Relaxed surfaces of Al3Fe7 (R-3m)

Miller indices refer to the conventional cell with roughly a = 4.1 Å, c = 25.0 Å. A slab's termination, or an adsorbate's site, needn't be the most stable one. Unless it was free, the lattice is the bulk crystal's, which may come from another functional.

A (0001) slab (12 Al and 28 Fe atoms, net moment 58 μB), relaxed in RPBE:
40
Lattice="4.1036 0 0 0 7.1077 0 0 0 30.9028" pbc="T T F"
Fe 0 7.018 7.38
Al 2.052 5.522 7.716
Al 0 2.437 7.951
Fe 2.052 0.959 8.594
Fe 0 4.795 8.808
Fe 2.052 3.46 9.454
Fe 0 7.099 9.73
Fe 2.052 5.849 10.349
Fe 0 2.395 10.456
Al 2.052 1.129 11.198
Al 0 4.757 11.322
Fe 2.052 3.503 12
Fe 0 0.017 12.151
Fe 2.052 5.893 12.928
Fe 0 2.377 12.952
Fe 2.052 1.16 13.736
Fe 0 4.752 13.831
Al 2.052 3.529 14.514
Al 0 0.017 14.616
Fe 2.052 5.89 15.435
Fe 0 2.402 15.468
Al 2.052 1.168 16.286
Al 0 4.763 16.389
Fe 2.052 3.541 17.072
Fe 0 0.024 17.167
Fe 0 2.399 17.975
Fe 2.052 5.915 17.95
Fe 2.052 1.168 18.752
Fe 0 4.789 18.903
Al 2.052 3.536 19.581
Al 0 0.055 19.705
Fe 2.052 5.898 20.446
Fe 0 2.443 20.554
Fe 2.052 1.194 21.173
Fe 0 4.832 21.448
Fe 2.052 3.498 22.095
Fe 0 0.225 22.309
Al 2.052 5.855 22.952
Al 0 2.77 23.187
Fe 2.052 1.275 23.523

A (0001) slab with O added as an adsorbate (24 Al, 56 Fe and 1 O atoms, net moment 115.4 μB), relaxed in RPBE with the first 42 atoms held:
81
Lattice="4.1036 7.1077 0 -4.1036 7.1077 0 0 0 30.9028" pbc="T T F"
Fe 0 7.018 6.13
Fe 0 14.125 6.13
Al -2.052 5.522 6.466
Al 2.052 5.522 6.466
Al 0 2.437 6.701
Al 0 9.545 6.701
Fe -2.052 8.067 7.344
Fe 2.052 8.067 7.344
Fe 0 4.795 7.558
Fe 0 11.902 7.558
Fe -2.052 10.568 8.204
Fe 2.052 10.568 8.204
Fe 0 7.099 8.48
Fe 0 14.206 8.48
Fe -2.052 5.849 9.099
Fe 2.052 5.849 9.099
Fe 0 2.395 9.206
Fe 0 9.502 9.206
Al -2.052 8.237 9.948
Al 2.052 8.237 9.948
Al 0 4.757 10.072
Al 0 11.864 10.072
Fe -2.052 10.611 10.75
Fe 2.052 10.611 10.75
Fe 0 0.017 10.901
Fe 0 7.125 10.901
Fe 0 2.377 11.702
Fe -2.052 5.893 11.678
Fe 2.052 5.893 11.678
Fe 0 9.485 11.702
Fe -2.052 8.268 12.486
Fe 2.052 8.268 12.486
Fe 0 4.752 12.581
Fe 0 11.859 12.581
Al -2.052 10.637 13.264
Al 2.052 10.637 13.264
Al 0 0.017 13.366
Al 0 7.125 13.366
Fe 0 2.402 14.218
Fe -2.052 5.89 14.185
Fe 2.052 5.89 14.185
Fe 0 9.51 14.218
Al -2.051 8.275 15.036
Al 2.047 8.275 15.041
Al -0.002 4.769 15.131
Al -0.003 11.873 15.132
Fe 2.046 3.543 15.818
Fe 2.05 10.652 15.819
Fe -0.004 0.028 15.906
Fe -0.004 7.134 15.939
Fe -0.006 2.398 16.728
Fe -2.062 5.92 16.694
Fe 2.051 5.919 16.717
Fe -0.006 9.513 16.712
Fe -2.043 8.281 17.505
Fe 2.024 8.276 17.512
Fe -0.012 4.806 17.631
Fe 0.002 11.887 17.641
Al 2.029 3.566 18.318
Al 2.063 10.638 18.321
Al -0.014 0.054 18.424
Al -0.008 7.163 18.515
Fe -2.075 5.883 19.181
Fe -0.021 9.583 19.244
Fe 0.012 2.42 19.329
Fe 2.043 5.927 19.263
Fe -2.009 8.265 19.923
Fe 2.01 8.342 19.931
Fe -0.024 4.829 20.141
Fe -0.021 11.957 20.168
Fe -2.103 10.561 20.812
Fe 2.04 10.642 20.832
Fe -0.03 0.286 20.986
Fe -0.009 7.261 21.255
Al -2.182 5.878 21.676
Al 2.149 5.671 21.762
Al -0.029 9.885 21.832
Al -0.043 2.882 21.973
Fe -2.141 8.434 22.245
Fe 2.044 8.461 22.311
O 1.225 6.808 22.79

A (0001) slab with O added as an adsorbate (24 Al, 56 Fe and 1 O atoms, net moment 115.2 μB), relaxed in RPBE with the first 42 atoms held:
81
Lattice="4.1036 7.1077 0 -4.1036 7.1077 0 0 0 30.9028" pbc="T T F"
Fe 0 7.018 6.13
Fe 0 14.125 6.13
Al -2.052 5.522 6.466
Al 2.052 5.522 6.466
Al 0 2.437 6.701
Al 0 9.545 6.701
Fe -2.052 8.067 7.344
Fe 2.052 8.067 7.344
Fe 0 4.795 7.558
Fe 0 11.902 7.558
Fe -2.052 10.568 8.204
Fe 2.052 10.568 8.204
Fe 0 7.099 8.48
Fe 0 14.206 8.48
Fe -2.052 5.849 9.099
Fe 2.052 5.849 9.099
Fe 0 2.395 9.206
Fe 0 9.502 9.206
Al -2.052 8.237 9.948
Al 2.052 8.237 9.948
Al 0 4.757 10.072
Al 0 11.864 10.072
Fe -2.052 10.611 10.75
Fe 2.052 10.611 10.75
Fe 0 0.017 10.901
Fe 0 7.125 10.901
Fe 0 2.377 11.702
Fe -2.052 5.893 11.678
Fe 2.052 5.893 11.678
Fe 0 9.485 11.702
Fe -2.052 8.268 12.486
Fe 2.052 8.268 12.486
Fe 0 4.752 12.581
Fe 0 11.859 12.581
Al -2.052 10.637 13.264
Al 2.052 10.637 13.264
Al 0 0.017 13.366
Al 0 7.125 13.366
Fe 0 2.402 14.218
Fe -2.052 5.89 14.185
Fe 2.052 5.89 14.185
Fe 0 9.51 14.218
Al -2.054 8.274 15.042
Al 2.054 8.274 15.042
Al 0 4.768 15.126
Al 0 11.875 15.142
Fe -2.054 10.651 15.812
Fe 2.055 10.651 15.812
Fe 0 0.025 15.923
Fe 0 7.136 15.92
Fe 0 2.399 16.729
Fe -2.053 5.92 16.694
Fe 2.053 5.92 16.695
Fe 0 9.509 16.718
Fe -2.051 8.276 17.516
Fe 2.052 8.276 17.516
Fe 0 4.802 17.625
Fe 0 11.904 17.664
Al -2.038 3.539 18.307
Al 2.038 3.539 18.307
Al 0 0.068 18.471
Al 0 7.165 18.462
Fe -2.067 5.903 19.175
Fe 2.067 5.903 19.175
Fe 0 2.44 19.337
Fe 0 9.574 19.266
Fe -2.036 8.297 19.948
Fe 2.036 8.297 19.948
Fe 0 4.848 20.116
Fe 0 11.953 20.235
Fe -2.043 10.608 20.803
Fe 2.043 10.608 20.802
Fe 0 0.175 21.105
Fe 0 7.323 21.064
Al -1.968 5.82 21.656
Al 1.968 5.82 21.656
Al 0 3.003 21.931
Al 0 9.776 21.855
Fe -2.107 8.342 22.329
Fe 2.107 8.342 22.329
O -0.001 1.401 22.818

A (0001) slab with O added as an adsorbate (24 Al, 56 Fe and 1 O atoms, net moment 115.4 μB), relaxed in RPBE with the first 42 atoms held:
81
Lattice="4.1036 7.1077 0 -4.1036 7.1077 0 0 0 30.9028" pbc="T T F"
Fe 0 7.018 6.13
Fe 0 14.125 6.13
Al -2.052 5.522 6.466
Al 2.052 5.522 6.466
Al 0 2.437 6.701
Al 0 9.545 6.701
Fe -2.052 8.067 7.344
Fe 2.052 8.067 7.344
Fe 0 4.795 7.558
Fe 0 11.902 7.558
Fe -2.052 10.568 8.204
Fe 2.052 10.568 8.204
Fe 0 7.099 8.48
Fe 0 14.206 8.48
Fe -2.052 5.849 9.099
Fe 2.052 5.849 9.099
Fe 0 2.395 9.206
Fe 0 9.502 9.206
Al -2.052 8.237 9.948
Al 2.052 8.237 9.948
Al 0 4.757 10.072
Al 0 11.864 10.072
Fe -2.052 10.611 10.75
Fe 2.052 10.611 10.75
Fe 0 0.017 10.901
Fe 0 7.125 10.901
Fe 0 2.377 11.702
Fe -2.052 5.893 11.678
Fe 2.052 5.893 11.678
Fe 0 9.485 11.702
Fe -2.052 8.268 12.486
Fe 2.052 8.268 12.486
Fe 0 4.752 12.581
Fe 0 11.859 12.581
Al -2.052 10.637 13.264
Al 2.052 10.637 13.264
Al 0 0.017 13.366
Al 0 7.125 13.366
Fe 0 2.402 14.218
Fe -2.052 5.89 14.185
Fe 2.052 5.89 14.185
Fe 0 9.51 14.218
Al -2.052 8.276 15.03
Al 2.052 8.274 15.041
Al 0.001 4.763 15.133
Al -0.001 11.871 15.133
Fe -2.052 10.649 15.829
Fe 2.052 10.651 15.82
Fe 0 0.022 15.91
Fe 0 7.13 15.91
Fe -0.002 2.396 16.72
Fe -2.052 5.917 16.686
Fe 2.052 5.918 16.732
Fe 0.002 9.504 16.72
Fe -2.052 8.285 17.49
Fe 2.052 8.279 17.512
Fe -0.011 4.779 17.639
Fe 0.011 11.887 17.639
Al 2.052 3.571 18.338
Al 2.052 10.627 18.326
Al -0.008 0.042 18.432
Al 0.008 7.149 18.432
Fe -2.052 5.872 19.161
Fe 0.015 2.425 19.289
Fe 2.052 5.934 19.321
Fe -0.015 9.533 19.289
Fe -2.052 8.248 19.897
Fe 2.052 8.34 19.943
Fe -0.001 4.828 20.17
Fe 0.001 11.936 20.17
Fe -2.052 10.52 20.831
Fe 2.052 10.632 20.835
Fe -0.008 0.234 21.016
Fe 0.008 7.342 21.016
Al -2.052 5.879 21.648
Al 2.052 5.602 21.832
Al -0.028 2.791 21.912
Al 0.028 9.899 21.912
Fe -2.052 8.419 22.237
Fe 2.052 8.388 22.353
O 2.052 6.758 23.156

A (0001) slab (24 Al and 56 Fe atoms, net moment 115.4 μB), relaxed in RPBE with the first 42 atoms held:
80
Lattice="4.1036 7.1077 0 -4.1036 7.1077 0 0 0 30.9028" pbc="T T F"
Fe 0 7.018 6.13
Fe 0 14.125 6.13
Al -2.052 5.522 6.466
Al 2.052 5.522 6.466
Al 0 2.437 6.701
Al 0 9.545 6.701
Fe -2.052 8.067 7.344
Fe 2.052 8.067 7.344
Fe 0 4.795 7.558
Fe 0 11.902 7.558
Fe -2.052 10.568 8.204
Fe 2.052 10.568 8.204
Fe 0 7.099 8.48
Fe 0 14.206 8.48
Fe -2.052 5.849 9.099
Fe 2.052 5.849 9.099
Fe 0 2.395 9.206
Fe 0 9.502 9.206
Al -2.052 8.237 9.948
Al 2.052 8.237 9.948
Al 0 4.757 10.072
Al 0 11.864 10.072
Fe -2.052 10.611 10.75
Fe 2.052 10.611 10.75
Fe 0 0.017 10.901
Fe 0 7.125 10.901
Fe 0 2.377 11.702
Fe -2.052 5.893 11.678
Fe 2.052 5.893 11.678
Fe 0 9.485 11.702
Fe -2.052 8.268 12.486
Fe 2.052 8.268 12.486
Fe 0 4.752 12.581
Fe 0 11.859 12.581
Al -2.052 10.637 13.264
Al 2.052 10.637 13.264
Al 0 0.017 13.366
Al 0 7.125 13.366
Fe 0 2.402 14.218
Fe -2.052 5.89 14.185
Fe 2.052 5.89 14.185
Fe 0 9.51 14.218
Al -2.052 8.276 15.032
Al 2.052 8.276 15.033
Al -0.001 4.763 15.139
Al 0 11.872 15.137
Fe -2.052 10.648 15.825
Fe 2.05 10.648 15.826
Fe 0 0.025 15.917
Fe -0.001 7.133 15.915
Fe -0.001 2.4 16.726
Fe -2.052 5.915 16.701
Fe 2.051 5.916 16.701
Fe -0.002 9.507 16.724
Fe -2.054 8.276 17.496
Fe 2.051 8.278 17.498
Fe -0.002 11.896 17.648
Fe 0 4.788 17.652
Al -2.052 10.642 18.331
Al 2.05 10.645 18.333
Al -0.001 7.165 18.449
Al -0.003 0.055 18.453
Fe -2.054 5.899 19.196
Fe 2.047 5.895 19.195
Fe -0.002 2.445 19.313
Fe -0.001 9.551 19.304
Fe -2.052 8.304 19.918
Fe 2.048 8.301 19.917
Fe -0.004 4.838 20.198
Fe -0.003 11.943 20.195
Fe -2.058 10.613 20.847
Fe 2.049 10.608 20.85
Fe -0.003 0.23 21.053
Fe -0.003 7.336 21.055
Al -2.052 5.859 21.7
Al 2.047 5.863 21.7
Al -0.003 2.778 21.946
Al -0.007 9.886 21.937
Fe -2.054 8.387 22.267
Fe 2.044 8.394 22.267
